Relaxed structures from a DFT study of the aqueous cleavage of the Si-N bond of Si(NH2)2(OH)-N(SiH3)2 (a cluster model of silicon nitride) by HF; 3 further explicit waters

They can include metastable forms and fragments. Learned potentials proposed many of the starting structures.

The reactants' complex (1 F, 18 H, 3 N, 4 O and 3 Si atoms, singlet), relaxed in B3LYP-D4 in a continuum of water:
29
pbc="F F F"
N -0.261 0.369 -1.242
Si 1.016 0.202 0.051
N 2.303 1.14 -0.513
O 0.285 0.672 1.411
N 1.489 -1.443 0.15
Si 1.06 -2.367 1.576
Si 2.438 -2.156 -1.138
F -2.152 0.451 1.836
O -2.899 2.741 0.866
O -2.505 -1.073 -0.245
O -1.216 3.009 -1.254
H 0.062 0.081 -2.173
H -1.103 -0.21 -1.008
H 2.167 2.102 -0.819
H 3.244 0.999 -0.15
H -0.716 0.568 1.601
H 1.588 -3.739 1.388
H 1.662 -1.79 2.802
H -0.411 -2.43 1.752
H 2.153 -3.607 -1.21
H 2.062 -1.513 -2.421
H 3.895 -1.968 -0.922
H -0.595 1.364 -1.32
H -2.666 1.852 1.255
H -3.827 2.669 0.597
H -2.454 -0.553 0.603
H -2.248 -1.975 -0.002
H -0.532 3.643 -0.99
H -1.839 2.964 -0.481

The products' complex (1 F, 18 H, 3 N, 4 O and 3 Si atoms, singlet), relaxed in B3LYP-D4 in a continuum of water:
29
pbc="F F F"
N 0.653 2.255 0.389
Si 0.858 0.729 1.205
N 2.801 0.829 0.835
O 0.881 -0.685 0.313
N -1.624 -2.004 -0.213
Si -2.393 -2.141 1.35
Si -2.224 -1.053 -1.548
F -0.813 0.615 1.539
O 1.295 0.623 2.82
O 1.9 -0.492 -2.286
O 0.49 1.938 -2.414
H 1.426 2.919 0.373
H 0.491 2.032 -1.422
H 3.258 1.622 1.294
H 3.005 0.901 -0.167
H 0.003 -1.116 0.189
H -3.199 -3.387 1.433
H -1.386 -2.181 2.436
H -3.294 -0.978 1.513
H -2.359 0.353 -1.105
H -1.253 -1.153 -2.661
H -3.553 -1.513 -2.036
H -0.211 2.756 0.596
H 0.541 0.548 3.423
H 1.434 0.351 -2.482
H 1.598 -0.683 -1.372
H -1.164 -2.869 -0.515
H -0.439 1.8 -2.652
H 3.278 -0.015 1.167

An intermediate (1 F, 18 H, 3 N, 4 O and 3 Si atoms, singlet), relaxed in B3LYP-D4 in a continuum of water:
29
pbc="F F F"
N -2.221 -0.126 1.311
Si -0.47 -0.123 0.399
N 1.326 -0.035 -0.478
O -1.038 1.124 -0.515
N -0.742 -1.744 -0.227
Si -0.273 -3.102 0.749
Si -1.445 -1.907 -1.807
F 2.424 1.266 1.768
O 0.235 0.014 1.877
O 2.05 3.472 0.526
O 0.733 2.751 -1.734
H -2.295 -0.867 2.015
H -3.003 -0.257 0.662
H 1.299 0.204 -1.473
H 1.802 -0.938 -0.409
H -0.405 1.69 -1.029
H -0.947 -3.065 2.073
H -0.645 -4.355 0.052
H 1.194 -3.106 0.997
H -0.638 -1.191 -2.829
H -2.819 -1.342 -1.85
H -1.508 -3.343 -2.163
H -2.39 0.759 1.8
H 1.14 0.465 1.909
H 2.229 2.625 1.04
H 0.303 3.538 -2.102
H 2.919 3.875 0.382
H 1.244 3.075 -0.944
H 1.939 0.641 0.001

An intermediate (1 F, 18 H, 3 N, 4 O and 3 Si atoms, singlet), relaxed in B3LYP-D4 in a continuum of water:
29
pbc="F F F"
N 0.344 0.858 0.768
Si 0.234 -0.529 -0.669
N 1.461 -1.401 0.178
O -1.418 -0.506 -0.333
N 0.702 0.651 -1.893
Si -0.532 1.602 -2.65
Si 2.379 0.745 -2.32
F 0.019 -1.842 -1.751
O 0.022 -2.714 2.371
O -2.943 0.418 1.75
O -0.842 -0.235 3.359
H -0.293 1.636 0.58
H 1.28 1.267 0.838
H 1.906 -2.187 -0.29
H 2.111 -0.941 0.811
H -1.922 -1.158 -0.841
H 0.088 2.499 -3.655
H -1.547 0.757 -3.333
H -1.256 2.438 -1.655
H 2.556 1.762 -3.384
H 3.214 1.135 -1.152
H 2.902 -0.555 -2.816
H 0.099 0.504 1.705
H 0.514 -2.35 1.6
H -0.313 -1.908 2.82
H -3.729 -0.146 1.807
H -2.447 0.09 0.961
H -1.697 0.011 2.928
H -0.892 0.097 4.268

An intermediate (1 F, 18 H, 3 N, 4 O and 3 Si atoms, singlet), relaxed in B3LYP-D4 in a continuum of water:
29
pbc="F F F"
N 1.526 2.007 -0.188
Si 0.255 0.524 0.025
N -1.09 -0.845 -0.071
O 1.442 -0.456 -0.525
N 0.111 0.767 1.745
Si 1.184 -0.143 2.776
Si -1.083 1.868 2.375
F -0.766 1.457 -0.874
O -1.129 -2.026 -2.552
O 0.975 -2.902 -1.424
O -1.405 0.361 -3.615
H 1.156 2.907 0.133
H 2.391 1.84 0.336
H -0.889 -1.616 0.574
H -2.013 -0.489 0.196
H 1.276 -1.402 -0.812
H 1.036 -1.6 2.531
H 2.603 0.217 2.521
H 0.853 0.153 4.188
H -2.445 1.475 1.93
H -0.836 3.25 1.887
H -1.025 1.853 3.854
H 1.803 2.136 -1.167
H -1.193 -1.284 -1.036
H -1.858 -2.647 -2.689
H 1.645 -3.133 -2.084
H 0.125 -2.645 -1.957
H -1.325 0.943 -2.844
H -1.325 -0.571 -3.229

An intermediate (1 F, 18 H, 3 N, 4 O and 3 Si atoms, singlet), relaxed in B3LYP-D4 in a continuum of water:
29
pbc="F F F"
N -0.34 -0.363 -1.616
Si 0.481 -0.325 0.17
N 1.412 -0.304 1.914
O -1.063 -0.048 0.914
N 0.763 1.48 -0.006
Si 2.185 2.038 -0.804
Si -0.392 2.564 0.678
F 2.007 -0.639 -0.578
O -2.006 -3.291 -0.504
O -3.391 -0.827 -0.412
O 0.246 -2.066 0.33
H 0.345 -0.153 -2.347
H -1.085 0.332 -1.705
H 2.411 -0.115 1.8
H 1.046 0.424 2.534
H -2.629 -0.396 0.038
H 2.162 3.525 -0.869
H 2.299 1.564 -2.211
H 3.451 1.675 -0.11
H -0.553 2.432 2.152
H -1.744 2.498 0.06
H 0.085 3.958 0.453
H -0.753 -1.271 -1.845
H 1.334 -1.193 2.415
H -1.809 -3.655 -1.38
H -1.269 -0.66 1.634
H -3.052 -1.739 -0.542
H 1.016 -2.576 0.042
H -1.155 -2.866 -0.205

An intermediate (1 F, 18 H, 3 N, 4 O and 3 Si atoms, singlet), relaxed in B3LYP-D4 in a continuum of water:
29
pbc="F F F"
N 0.663 -2.865 0.616
Si 0.507 -0.93 0.25
N -0.989 -1.294 -0.899
O -0.64 -0.794 1.542
N 0.383 0.99 -0.173
Si 1.298 1.427 -1.655
Si 0.7 2.125 1.17
F 1.825 -0.642 1.291
O -2.089 1.221 -1.03
O -2.89 0.857 1.463
O 1.536 -1.155 -1.128
H 0.637 -3.439 -0.232
H 1.559 -3.068 1.071
H -1.663 -1.929 -0.462
H -0.702 -1.719 -1.784
H -0.228 -0.668 2.407
H 0.709 0.793 -2.848
H 2.749 1.214 -1.51
H 1.094 2.899 -1.789
H -0.104 3.344 0.923
H 2.138 2.481 1.142
H 0.341 1.556 2.48
H -0.068 -3.211 1.244
H -1.519 -0.414 -1.128
H -2.186 1.914 -1.699
H -2.725 1.122 0.514
H -2.142 0.239 1.615
H 2.474 -1.225 -0.905
H -0.668 1.172 -0.487

An intermediate (1 F, 18 H, 3 N, 4 O and 3 Si atoms, singlet), relaxed in B3LYP-D4 in a continuum of water:
29
pbc="F F F"
N 0.66 -2.878 0.654
Si 0.466 -0.958 0.261
N -0.865 -1.187 -0.93
O -0.713 -0.78 1.535
N 0.455 1.11 -0.017
Si 1.085 1.554 -1.643
Si 1.184 2.021 1.347
F 1.729 -0.668 1.423
O -2.383 0.992 -1.524
O -2.858 0.921 1.263
O 1.663 -1.058 -0.996
H 0.865 -3.418 -0.191
H 1.421 -3.062 1.315
H -1.625 -1.759 -0.561
H -0.558 -1.623 -1.799
H -0.317 -0.655 2.408
H 0.498 0.741 -2.718
H 2.559 1.515 -1.612
H 0.676 2.968 -1.857
H 0.808 3.446 1.162
H 2.652 1.909 1.272
H 0.636 1.553 2.633
H -0.191 -3.273 1.066
H -1.824 0.156 -1.38
H -3.086 0.732 -2.136
H -2.854 1.033 0.288
H -2.106 0.298 1.413
H 2.567 -0.977 -0.665
H -0.545 1.349 -0.014
